Relaxed crystal structures

SnGe4O9 (C2), relaxed in r2SCAN+rVV10:
{"group": "C2", "cell": {"a": 7.347, "b": 11.434, "c": 4.639, "beta": 114.77}, "sites": [["Sn", "2a", 0, 0, 0], ["Ge", "2a", 0, 0.7055, 0], ["Ge", "2b", 0, 0.5295, 0.5], ["Ge", "4c", 0.2204, 0.3078, 0.3189], ["O", "2a", 0, 0.2672, 0], ["O", "4c", 0.105, 0.836, 0.8441], ["O", "4c", 0.1324, 0.595, 0.866], ["O", "4c", 0.1993, 0.4409, 0.497], ["O", "4c", 0.2208, 0.7003, 0.394]]}

RbLiSnO2 (C2/m), relaxed in r2SCAN+rVV10:
{"group": "C2/m", "cell": {"a": 8.51, "b": 9.001, "c": 6.043, "beta": 123.6}, "sites": [["Rb", "4g", 0, 0.1816, 0], ["Li", "4h", 0, 0.3697, 0.5], ["Sn", "4i", 0.2209, 0, 0.6802], ["O", "4h", 0, 0.1574, 0.5], ["O", "4i", 0.2958, 0, 0.4197]]}

Ca4TiSn3Si4O20 (P-1), relaxed in r2SCAN+rVV10:
{"group": "P-1", "cell": {"a": 6.615, "b": 7.937, "c": 7.869, "alpha": 67.94, "beta": 86.07, "gamma": 86.93}, "sites": [["Ca", "2i", 0.1011, 0.5573, 0.2256], ["Ca", "2i", 0.3781, 0.958, 0.2814], ["Ti", "1a", 0, 0, 0], ["Sn", "1h", 0.5, 0.5, 0.5], ["Sn", "2i", 0.2488, 0.7507, 0.7519], ["Si", "2i", 0.125, 0.1914, 0.557], ["Si", "2i", 0.3746, 0.3057, 0.9441], ["O", "2i", 0.0317, 0.2348, 0.3576], ["O", "2i", 0.0449, 0.8602, 0.2702], ["O", "2i", 0.1192, 0.8005, 0.9607], ["O", "2i", 0.2063, 0.4733, 0.9022], ["O", "2i", 0.2113, 0.3891, 0.5364], ["O", "2i", 0.2733, 0.1129, 0.9685], ["O", "2i", 0.2962, 0.0274, 0.5953], ["O", "2i", 0.3765, 0.7123, 0.5371], ["O", "2i", 0.4481, 0.6481, 0.2224], ["O", "2i", 0.4706, 0.2639, 0.1415]]}
